Relaxed surfaces of MoAlGa (Fdd2)

Miller indices refer to the conventional cell with roughly a = 4.9 Å, b = 8.7 Å, c = 8.3 Å. A slab's termination, or an adsorbate's site, needn't be the most stable one. Unless it was free, the lattice is the bulk crystal's, which may come from another functional.

A (010) slab (4 Al, 4 Ga and 4 Mo atoms), relaxed in RPBE with the first 6 atoms held:
12
Lattice="4.8894 0 0 -2.3329 4.297 0 0 0 21.308" pbc="T T F"
Mo 2.434 0.006 9.533
Ga 0.045 1.428 9.533
Al 2.515 2.867 9.533
Al 3.681 0.719 11.775
Mo 1.268 2.155 11.775
Ga -1.122 3.576 11.775
Ga 3.2 1.473 7.119
Al 0.786 2.774 7.227
Mo -1.473 4.28 7.526
Mo -0.306 2.132 13.782
Al 1.953 0.625 14.081
Ga 2.034 3.621 14.189

A (010) slab (4 Al, 4 Ga and 4 Mo atoms), relaxed in RPBE with the first 6 atoms held:
12
Lattice="4.8894 0 0 -2.3329 4.297 0 0 0 21.308" pbc="T T F"
Ga 3.2 1.473 5.869
Al 0.786 2.774 5.977
Mo -1.473 4.28 6.276
Mo 2.434 0.006 8.283
Ga 0.045 1.428 8.283
Al 2.515 2.867 8.283
Al 3.674 0.662 10.544
Ga -1.117 3.653 10.536
Mo 1.276 2.168 10.732
Mo -0.435 2.141 12.569
Al 1.889 0.599 12.895
Ga 1.967 3.664 12.981

A (010) slab with H added as an adsorbate (8 Al, 8 Ga, 1 H and 8 Mo atoms), relaxed in RPBE with the first 12 atoms held:
25
Lattice="2.5566 4.297 0 -7.2223 4.297 0 0 0 21.308" pbc="T T F"
Ga -1.689 1.473 5.869
Ga -4.022 5.77 5.869
Al -4.103 2.774 5.977
Al 0.786 2.774 5.977
Mo -6.362 4.28 6.276
Mo -1.473 4.28 6.276
Ga 0.045 1.428 8.283
Al -2.375 2.867 8.283
Mo -4.788 4.303 8.283
Mo 0.101 4.303 8.283
Ga -2.288 5.725 8.283
Al -4.707 7.164 8.283
Ga -6.008 3.645 10.537
Ga -1.103 3.638 10.526
Al -3.547 4.961 10.542
Al 1.352 4.964 10.54
Mo -3.623 2.155 10.733
Mo 1.296 2.177 10.727
Mo -0.466 2.143 12.574
Mo -2.763 6.414 12.621
Ga -2.866 3.626 12.925
Al -5.318 4.879 12.88
Al -0.433 4.934 12.927
Ga 1.97 3.667 12.988
H -1.619 6.01 13.986

A (010) slab with H added as an adsorbate (8 Al, 8 Ga, 1 H and 8 Mo atoms), relaxed in RPBE with the first 12 atoms held:
25
Lattice="2.5566 4.297 0 -7.2223 4.297 0 0 0 21.308" pbc="T T F"
Ga -1.689 1.473 5.869
Ga -4.022 5.77 5.869
Al -4.103 2.774 5.977
Al 0.786 2.774 5.977
Mo -6.362 4.28 6.276
Mo -1.473 4.28 6.276
Ga 0.045 1.428 8.283
Al -2.375 2.867 8.283
Mo -4.788 4.303 8.283
Mo 0.101 4.303 8.283
Ga -2.288 5.725 8.283
Al -4.707 7.164 8.283
Ga -6.012 3.694 10.549
Ga -1.156 3.66 10.521
Al 1.318 4.985 10.543
Al -3.549 4.977 10.589
Mo -3.635 2.165 10.668
Mo 1.28 2.2 10.744
Mo -0.432 2.169 12.553
Mo -2.794 6.542 12.62
Al -0.571 4.92 12.904
Al -5.274 4.996 12.943
Ga -2.919 3.513 13.025
Ga 1.893 3.739 12.977
H -3.952 5.754 13.916

A (010) slab (8 Al, 8 Ga and 8 Mo atoms), relaxed in RPBE with the first 12 atoms held:
24
Lattice="2.5566 4.297 0 -7.2223 4.297 0 0 0 21.308" pbc="T T F"
Ga -1.689 1.473 5.869
Ga -4.022 5.77 5.869
Al -4.103 2.774 5.977
Al 0.786 2.774 5.977
Mo -6.362 4.28 6.276
Mo -1.473 4.28 6.276
Ga 0.045 1.428 8.283
Al -2.375 2.867 8.283
Mo -4.788 4.303 8.283
Mo 0.101 4.303 8.283
Ga -2.288 5.725 8.283
Al -4.707 7.164 8.283
Ga -1.116 3.644 10.536
Ga -6.006 3.652 10.538
Al -3.541 4.955 10.54
Al 1.343 4.958 10.542
Mo -3.612 2.163 10.726
Mo 1.283 2.167 10.731
Mo -0.427 2.129 12.565
Mo -2.762 6.434 12.567
Al -5.311 4.894 12.892
Al -0.43 4.886 12.89
Ga -2.91 3.659 12.977
Ga 1.98 3.656 12.982

A (010) slab (8 Al, 8 Ga and 8 Mo atoms), relaxed in r2SCAN with the first 12 atoms held:
24
Lattice="4.8218 0 0 -2.2969 4.2396 0 0 0 30.0792" pbc="T T F"
Al 1.226 0.705 11.718
Mo 3.661 2.127 11.718
Ga 1.304 3.531 11.718
Mo 4.809 0.007 13.933
Ga 2.452 1.411 13.933
Al 0.078 2.825 13.933
Mo 2.399 0.007 16.147
Ga 0.041 1.411 16.147
Al 2.489 2.825 16.147
Al 3.637 0.705 18.361
Mo 1.25 2.127 18.361
Ga -1.107 3.531 18.361
Ga 0.23 0.811 7.163
Al 2.865 2.333 7.208
Mo 0.414 3.657 7.516
Mo 1.186 2.139 9.339
Al 3.62 0.767 9.533
Ga -1.227 3.511 9.519
Al 1.209 0.767 20.546
Ga 1.184 3.511 20.56
Mo 3.597 2.139 20.74
Mo 2.825 3.657 22.563
Ga 2.641 0.811 22.916
Al 0.454 2.333 22.871

A (111) slab (8 Al, 8 Ga and 8 Mo atoms), relaxed in r2SCAN with the first 10 atoms held:
24
Lattice="4.8218 0 0 -1.2624 4.9095 0 0 0 29.5567" pbc="T T F"
Ga 3.86 0.027 12.07
Mo 2.651 2.334 12.38
Mo 0.24 4.331 13.336
Al 0.264 1.72 13.663
Al 2.675 3.717 14.619
Ga 2.712 1.109 14.938
Ga 0.301 3.106 15.894
Mo 0.354 0.503 16.204
Mo 2.765 2.5 17.16
Al 1.526 4.799 17.487
Ga 2.616 4.034 7.501
Ga 1.303 1.888 8.273
Mo 0.205 4.241 8.603
Mo 3.785 1.169 9.331
Al 2.642 3.501 9.982
Al 1.429 0.617 10.814
Ga 0.211 2.898 11.069
Al 0.395 1.979 18.373
Ga -0.927 4.27 18.829
Ga 2.93 1.368 19.589
Mo 1.42 3.517 20.234
Mo 0.606 1.03 20.924
Al 3.844 3.221 21.401
Al 3.042 0.648 22.041

A (113) slab (10 Al, 10 Ga and 10 Mo atoms), relaxed in r2SCAN with the first 12 atoms held:
30
Lattice="5.0693 0 0 -1.4668 7.6792 0 0 0 24.4785" pbc="T T F"
Ga 2.535 1.864 10.212
Al 3.735 4.423 10.211
Mo -0.133 6.974 10.197
Mo 3.868 0.412 11.941
Ga 0 2.982 11.956
Al 1.201 5.541 11.955
Al 1.334 0.794 12.536
Mo 2.535 3.345 12.522
Ga 3.735 5.914 12.538
Al 3.868 1.911 14.28
Mo 0 4.462 14.266
Ga 1.201 7.032 14.282
Ga 1.45 2.416 7.456
Al 2.866 0.164 7.618
Al 2.66 5.132 7.592
Ga 0.056 5.396 7.776
Mo 0.316 0.007 7.863
Mo 3.985 2.77 7.972
Mo 1.216 4.021 9.588
Ga 2.377 6.572 9.776
Al -0.011 1.57 9.888
Ga 1.388 2.275 14.534
Al 2.55 4.856 14.836
Mo -1.327 7.472 15.044
Mo 2.097 0.842 16.47
Mo 0.712 3.563 16.581
Al -0.479 5.806 16.759
Ga 1.989 6.331 17.042
Ga 3.244 3.343 17.082
Al 4.668 1.108 17.347

A (001) slab (8 Al, 8 Ga and 8 Mo atoms), relaxed in r2SCAN with the first 10 atoms held:
24
Lattice="4.9345 0 0 -2.4672 4.4283 0 0 0 30.4439" pbc="T T F"
Ga 1.234 2.214 12.125
Mo 0 0 12.797
Al -1.234 2.214 13.504
Ga 2.467 0 14.196
Mo 1.234 2.214 14.868
Al 0 0 15.576
Ga -1.234 2.214 16.267
Mo 2.467 0 16.94
Al 1.234 2.214 17.647
Ga 0 0 18.339
Al 0.113 0.523 7.667
Ga -1.161 2.72 7.85
Mo 2.629 0.465 8.794
Al 1.171 2.551 9.257
Ga 0.181 0.133 10.182
Mo 3.627 2.189 10.544
Al 0.029 4.397 11.524
Mo 3.697 2.217 19.079
Al 0.025 4.401 19.697
Ga 1.296 2.202 20.3
Mo 2.436 4.413 21.176
Al -0.864 2.466 21.825
Ga 2.299 0.498 22.51
Mo 1.572 3.004 22.862
